Relaxed structures: amorphous Y76Zr24 oxide

A learned potential made each cell by melting and quenching, and DFT then relaxed it at 0 K.

A cell of the glass, with its volume free (O60Y28Zr9), relaxed in r2SCAN+rVV10:
97
Lattice="11.1004 0 0 0 11.1004 0 0 0 11.1004" pbc="T T T"
Y 3.399 2.109 0.155
O 4.878 3.728 0.323
O 2.069 4.073 0.324
O 10.957 7.852 0.313
O 8.353 2.516 0.378
O 8.135 7.092 0.449
O 2.512 7.223 0.352
Y 3.833 9.772 0.44
O 5.066 0.507 0.55
O 10.688 10.843 0.53
O 2.114 0.432 0.608
O 10.287 4.701 0.715
Y 9.207 9.296 0.814
O 6.835 4.857 1.881
Y 5.954 7.003 2.006
O 0.009 1.942 2.143
Y 0.862 3.978 2.119
O 4.045 5.525 2.077
Y 1.158 7.657 2.115
O 5.176 9.115 2.052
Zr 0.855 11.051 2.134
O 2.327 9.508 2.17
O 8.218 10.827 2.245
O 3.352 2.596 2.342
Y 8.88 5.58 2.309
Y 8.807 1.918 2.419
Zr 5.196 3.638 2.363
Y 6.007 0.042 2.57
O 6.616 2.246 2.873
O 10.944 6.064 3.022
O 10.659 9.287 3.038
O 7.922 7.239 3.345
O 9.285 3.779 3.703
Y 3.714 9.11 3.952
O 4.962 7.234 4.08
O 2.086 7.41 4.094
O 1.553 0.164 4.16
O 4.543 0.354 4.204
O 1.5 4.052 4.248
O 4.891 3.936 4.316
Y 3.41 5.632 4.267
Y 3 1.921 4.383
Y 8.768 10.169 4.366
O 6.608 9.771 4.591
Y 10.43 7.459 4.72
O 8.148 1.149 4.877
Y 7.118 3.433 4.955
Zr 10.763 3.926 5.324
Y 6.742 7.619 5.306
O 8.752 8.382 5.772
O 0.073 2.038 5.875
O 7.1 5.502 5.923
Zr 1.149 10.203 5.931
Y 6.081 0.297 6.019
O 3.133 9.504 6.002
O 10.239 5.795 6.097
O 10.189 10.586 6.112
O 3.467 5.635 6.428
O 0.528 8.271 6.377
O 3.051 2.354 6.479
O 6.091 2.401 6.46
O 8.91 3.529 6.499
Y 9.254 1.369 6.881
O 0.839 4.168 7.131
Y 1.376 6.282 7.105
O 1.525 0.102 7.538
Zr 1.376 2.283 7.542
Zr 8.38 5.31 7.457
O 5.638 7.881 7.481
O 7.792 10.954 7.61
Y 9.329 9.204 7.798
O 4.969 0.264 7.933
Zr 4.624 6.106 7.917
Y 4.609 2.539 8.03
Y 3.925 9.428 8.051
O 8.715 7.122 8.465
O 2.989 7.291 8.522
O 6.575 5.409 8.604
O 10.682 1.673 8.767
O 3.953 4.639 9.136
O 0.508 6.346 9.069
O 11.057 9.28 9.125
O 2.506 1.954 9.24
O 8.956 4.401 9.327
O 6.216 2.284 9.469
Y 6.536 0.106 9.602
Y 6.791 7.737 9.696
Y 0.908 0.063 9.772
O 2.526 9.654 9.76
Zr 1.359 7.961 9.874
O 5.302 9.359 9.877
O 8.109 9.569 10.036
Y 9.816 6.284 10.293
Y 10.107 2.966 10.462
Y 6.85 4.025 10.474
O 5.34 6.558 10.897
Zr 3.591 5.433 11.083

A cell of the glass, with its volume free (O63Y30Zr9), relaxed in r2SCAN+rVV10:
102
Lattice="11.3364 0 0 0 11.3364 0 0 0 11.3364" pbc="T T T"
Y 0.565 0.932 0.032
O 7.541 2.598 0.186
O 3.516 7.206 0.239
O 7.157 8.14 0.347
O 2.141 9.927 0.286
O 6.029 5.583 0.378
O 9.061 5.491 0.548
Zr 6.285 10.043 0.56
O 0.283 7.978 0.794
Y 9.313 9.517 0.758
O 11.038 2.76 0.961
Y 3.675 5.134 1.189
O 10.822 10.845 1.295
Zr 7.459 6.469 1.596
Y 3.846 0.955 1.665
O 1.41 5.27 1.728
Y 8.92 3.291 1.84
O 4.877 10.232 1.928
O 3.19 3.1 2.088
O 9.094 7.788 2.229
Y 0.993 9.598 2.214
O 7.705 10.382 2.184
Y 10.866 6.403 2.25
O 1.754 0.746 2.513
Y 1.027 3.125 2.751
O 7.651 4.93 3.004
O 5.301 1.698 3.129
O 6.434 7.457 3.149
O 10.479 4.421 3.176
O 4.287 5.411 3.389
Y 4.624 8.806 3.575
O 2.709 9.859 3.623
O 8.692 2.068 3.691
O 0.574 7.592 3.728
Y 6.99 0.619 3.759
Y 8.018 8.87 3.858
Y 4.144 3.246 4.082
Y 2.281 6.324 4.377
O 0.035 10.35 4.435
Zr 1.769 0.066 4.508
O 0.34 1.955 4.531
O 2.023 4.164 4.613
Y 6.25 5.726 4.613
O 6.074 9.812 4.718
Y 9.476 3.873 5.046
O 3.894 7.478 5.193
O 8.377 10.651 5.168
O 2.977 1.669 5.319
O 8.986 7.554 5.306
Y 10.059 0.633 5.438
O 5.362 3.988 5.778
Y 10.987 8.355 5.773
O 6.198 0.973 5.943
Zr 1.414 2.928 6.151
O 7.988 4.922 6.193
O 2.327 10.454 6.316
O 1.462 7.125 6.391
O 9.024 2.265 6.493
O 11.147 4.1 6.609
O 6.164 6.793 6.57
Zr 6.837 10.347 6.64
Y 4.177 0.636 6.879
O 0.336 1.387 6.989
Y 6.907 2.797 7.093
Zr 8.106 6.829 7.117
Y 3.339 8.507 7.086
O 10.471 10.1 7.155
Y 4.539 5.316 7.42
O 4.967 10.032 7.394
O 2.574 4.02 7.526
O 7.928 8.937 7.642
O 10.21 6.965 7.683
Y 0.683 5.704 7.845
Y 0.964 10.948 8.071
O 7.691 0.203 8.168
Y 10.268 2.587 8.441
O 2.788 0.738 8.501
O 5.369 1.666 8.646
O 3.937 7.025 8.583
Zr 9.171 10.247 8.798
O 5.712 4.393 8.853
O 8.062 2.731 8.986
O 2.145 9.233 9.035
O 7.754 6.441 9.167
O 10.307 4.594 9.406
O 10.602 0.342 9.471
Y 3.195 2.723 9.471
O 0.886 2.621 9.676
O 0.797 6.481 9.909
Y 9.828 6.738 9.944
Zr 6.964 1.232 10.001
O 9.818 8.879 10.072
Y 3.618 10.765 10.093
Y 7.458 4.446 10.195
Y 5.467 7.211 10.18
O 5.164 9.302 10.359
O 2.838 4.398 10.693
O 7.947 10.84 10.692
Zr 1.899 8.024 10.758
Y 0.67 4.363 10.943
O 2.783 1.245 11.111
O 5.437 0.529 11.226

A cell of the glass, with its volume free (O60Y28Zr9), relaxed in r2SCAN+rVV10:
97
Lattice="11.0375 0 0 0 11.0375 0 0 0 11.0375" pbc="T T T"
O 2.111 0.773 0.044
O 6.259 1.674 0.135
O 6.339 4.762 0.059
Y 9.594 9.302 0.441
Y 10.577 1.805 0.698
Y 7.248 6.772 0.827
O 4.371 10.709 0.81
Zr 7.416 3.194 0.981
Zr 1.676 7.422 0.969
Y 4.34 4.369 1.306
O 2.255 5.343 1.272
O 6.161 8.634 1.476
Zr 2.333 10.462 1.534
Y 6.719 10.844 1.528
O 0.603 9.074 1.607
O 9.01 7.529 1.895
O 3.255 8.396 2.015
O 8.667 2.051 2.101
O 8.754 10.314 2.128
O 0.583 0.479 2.205
O 5.308 6.083 2.302
O 0.262 3.3 2.388
O 8.15 4.774 2.383
O 5.781 3.04 2.47
O 3.068 3.352 2.961
O 0.867 6.795 2.978
Zr 1.556 4.765 3.069
O 2.992 0.283 3.323
Y 5.089 8.091 3.282
Y 9.657 6.313 3.419
Y 10.305 10.286 3.508
Y 1.468 1.848 3.582
O 6.044 10.944 3.671
Y 6.384 4.744 3.788
Y 9.36 3.065 3.891
Y 4.669 1.647 3.974
O 11.011 4.637 4.504
O 10.635 1.333 4.64
Zr 1.803 7.664 4.685
O 2.557 5.594 4.766
O 6.07 6.685 4.785
O 0.913 9.482 4.941
O 9.561 7.605 5.09
O 3.676 8.159 5.122
O 8.125 4.701 5.158
O 8.01 1.919 5.435
O 5.47 3.366 5.445
O 2.685 2.131 5.479
O 9.237 10.278 5.481
Y 7.038 10.744 5.656
O 4.621 0.079 6.149
Y 4.355 6.031 6.106
Y 2.177 0.084 6.176
Y 7.759 6.717 6.294
Y 1.153 4.578 6.42
O 0.993 7.184 6.435
Zr 9.714 1.135 6.563
O 6.426 8.789 6.65
Zr 10.472 8.9 6.587
Zr 7.262 3.545 6.831
O 11.02 2.766 6.978
Y 4.035 2.589 7.188
O 0.171 10.901 7.201
O 6.14 5.32 7.284
Zr 4.548 9.34 7.273
O 3.206 4.615 7.554
O 8.89 8.049 7.576
O 2.526 9.494 7.598
O 8.046 10.934 7.688
O 8.631 2.384 7.845
O 4.137 7.338 7.801
O 8.713 5.149 7.896
O 6.006 2.494 8.175
O 2.865 1.101 8.321
O 0.589 5.282 8.402
Y 2.047 7.541 8.63
O 0.116 8.631 8.579
Y 10.077 3.603 8.806
Y 7.354 9.002 8.907
Y 9.957 6.76 9.001
O 5.154 9.99 9.072
Y 5.138 5.531 9.28
Y 1.19 10.705 9.29
Y 7.575 1.211 9.39
O 6.071 7.363 9.95
Y 1.914 4.64 10.11
Y 4.108 1.242 10.268
O 0.484 3.153 10.346
O 3.364 6.564 10.328
O 8.62 7.703 10.31
O 10.409 0.09 10.372
O 3.833 3.535 10.352
O 8.756 2.815 10.527
O 2.28 9.025 10.547
O 0.548 6.686 10.563
O 7.681 10.343 10.568
Y 4.543 8.649 10.885

A cell of the glass, with its volume free (O60Y28Zr9), relaxed in r2SCAN+rVV10:
97
Lattice="11.0624 0 0 0 11.0624 0 0 0 11.0624" pbc="T T T"
Y 6.974 0.3 0.043
O 10.023 6.677 0.027
O 4.308 5.155 0.52
O 7.214 6.847 0.602
O 2.63 10.794 0.622
O 4.622 7.748 0.834
O 9.154 0.975 0.879
Zr 8.76 5.39 1.068
O 8.022 9.536 1.153
O 11.04 9.584 1.247
O 10.011 3.644 1.422
O 1.359 5.395 1.359
O 5.334 10.363 1.353
Y 1.161 3.113 1.814
Y 5.366 3.608 1.753
Y 0.041 7.454 1.802
O 6.654 1.703 1.878
O 3.702 2.128 2.141
Y 3.196 6.507 2.05
Y 6.267 8.452 2.209
Zr 9.553 10.483 2.222
O 7.366 4.524 2.413
O 0.375 0.878 2.454
O 1.84 8.15 2.623
Y 8.54 2.488 2.659
Y 1.956 10.287 2.718
O 9.751 6.031 2.828
Zr 5.269 0.58 2.999
O 4.082 4.739 3.343
O 4.314 7.55 3.599
O 9.618 8.926 3.634
O 9.01 0.621 3.857
O 6.329 10.088 3.85
O 1.199 3.175 3.978
O 3.681 10.842 3.972
O 6.641 7.246 4.162
Y 8.11 5.733 4.349
O 5.579 2.178 4.395
Y 3.359 2.757 4.592
O 9.021 3.556 4.584
Y 0.075 1.282 4.743
Y 11.047 4.864 4.678
Zr 4.894 5.933 4.77
O 1.014 10.326 4.845
O 1.375 6.519 4.937
Y 4.762 9.094 5.165
Y 8.111 9.956 5.233
Y 11.046 8.376 5.291
O 6.465 5.091 5.773
O 9.657 6.357 5.774
Y 7.313 2.731 5.982
O 2.07 1.715 6.086
O 3.564 4.494 6.058
O 4.214 7.06 6.33
O 7.607 0.601 6.587
O 6.533 9.016 6.551
O 9.797 9.56 6.6
O 10.385 1.561 6.69
O 0.691 4.594 6.701
Zr 2.086 6.267 6.817
O 4.219 10.424 6.771
Y 2.202 10.715 6.775
O 1.687 8.414 6.95
Y 6.31 7.066 7.513
O 5.691 2.567 7.637
O 8.223 3.808 7.705
Y 0.827 2.666 7.848
Zr 4.128 3.943 7.935
Y 9.662 5.479 7.865
Y 5.98 10.88 7.891
Y 9.316 0.115 8.086
O 0.48 6.658 8.327
O 2.865 5.431 8.593
O 8.142 6.898 8.634
O 2.971 2.589 8.739
O 5.652 5.11 8.873
Zr 0.909 8.557 8.919
O 1.996 10.294 9.031
O 10.799 1.228 9.226
Zr 6.894 3.313 9.213
O 10.89 4.158 9.314
O 5.226 7.89 9.281
O 7.577 10.056 9.299
O 7.948 1.625 9.492
O 10.359 9.519 9.561
O 4.943 0.073 9.827
Y 1.29 5.552 10.165
Y 8.559 8.342 10.219
Y 9.759 2.658 10.47
O 1.911 7.772 10.465
O 8.104 4.243 10.594
Zr 5.513 6.394 10.589
Y 3.851 9.357 10.569
Y 3.574 1.616 10.701
O 5.482 2.764 10.676
Y 0.636 0.068 10.83
O 1.388 2.22 11.005

A cell of the glass, with its volume free (O63Y30Zr9), relaxed in r2SCAN+rVV10:
102
Lattice="11.3566 0 0 0 11.3566 0 0 0 11.3566" pbc="T T T"
Y 3.77 0.219 0.025
O 6.998 1.26 0.127
Zr 7.122 5.307 0.113
O 11.126 3.626 0.401
Y 8.911 2.431 0.48
Y 10.157 5.809 0.549
Y 1.828 8.608 0.634
O 5.254 9.994 0.569
Zr 0.619 0.687 0.796
O 5.591 4.214 0.982
O 6.348 6.93 1.205
O 2.9 4.75 1.338
Y 9.874 9.622 1.383
O 8.551 4.595 1.516
O 2.109 10.844 1.456
O 3.536 7.597 1.575
Zr 1.204 3.962 1.777
O 9.54 7.492 1.843
O 4.592 1.138 1.949
O 1.504 2.086 2.199
O 7.85 10.065 2.155
O 10.665 0.118 2.315
Y 6.184 2.541 2.346
O 0.467 8.79 2.354
O 8.473 2.183 2.59
Y 4.469 5.881 2.633
Y 5.663 10.57 2.672
O 11.277 5.163 2.794
Y 7.544 7.74 2.879
Y 9.351 4.045 3.644
O 5.726 8.676 3.62
Y 1.344 10.446 3.592
O 4.69 3.348 3.753
O 6.318 6.029 3.784
Y 10.942 7.401 3.773
O 3.599 10.63 3.847
Y 8.805 0.28 3.874
Y 3.423 1.465 3.953
O 6.616 0.683 4.146
O 9.004 6.261 4.344
O 9.63 9.279 4.292
O 3.465 6.345 4.596
O 1.404 1.012 4.768
O 1.717 8.741 4.887
O 7.537 3.9 4.974
Y 4.085 8.782 4.965
O 9.57 1.986 5.119
Zr 7.278 6.003 5.477
Y 5.384 3.419 5.793
O 10.567 4.178 5.836
O 4.452 1.463 6.088
Y 0.217 2.148 6.086
O 10.941 7.729 6.055
O 7.523 7.888 6.196
Zr 9.243 9.029 6.319
O 8.551 10.929 6.264
Y 6.407 0.245 6.413
Zr 3.432 5.814 6.457
O 5.22 9.897 6.465
Zr 8.662 3.196 6.631
O 3.243 3.814 6.595
O 5.512 5.598 6.644
Zr 1.44 8.401 6.882
O 3.473 7.826 7.051
O 6.891 2.423 7.211
O 8.305 5.157 7.248
Y 10.445 5.893 7.178
O 1.485 6.178 7.307
O 2.292 10.173 7.431
O 9.929 2.287 7.945
O 10.637 10.032 7.949
O 1.162 1.578 8.009
Y 3.34 1.956 7.985
O 9.219 7.694 8.052
Y 4.285 9.605 8.35
Y 7.203 6.922 8.59
Y 9.416 0.257 8.722
O 7.309 0.218 8.758
O 0.914 8.209 8.886
O 4.582 0.387 9.199
O 10.934 5.179 9.2
Y 1.234 10.733 9.193
O 4.605 3.135 9.289
O 6.08 8.695 9.425
Y 6.471 2.187 9.472
Zr 1.415 6.191 9.462
Y 0.213 2.984 9.558
O 2.027 4.223 9.735
Y 10.246 8.367 9.766
O 5.809 5.904 10.031
O 3.197 6.694 10.221
O 2.993 9.689 10.315
O 7.868 3.656 10.356
O 8.568 6.602 10.534
O 1.862 1.195 10.589
O 10.403 1.255 10.606
O 8.982 9.918 10.572
Y 3.982 4.625 10.68
Y 6.953 10.486 10.658
O 0.411 7.034 11.135
O 0.185 10.103 11.123
Y 4.881 7.879 11.21
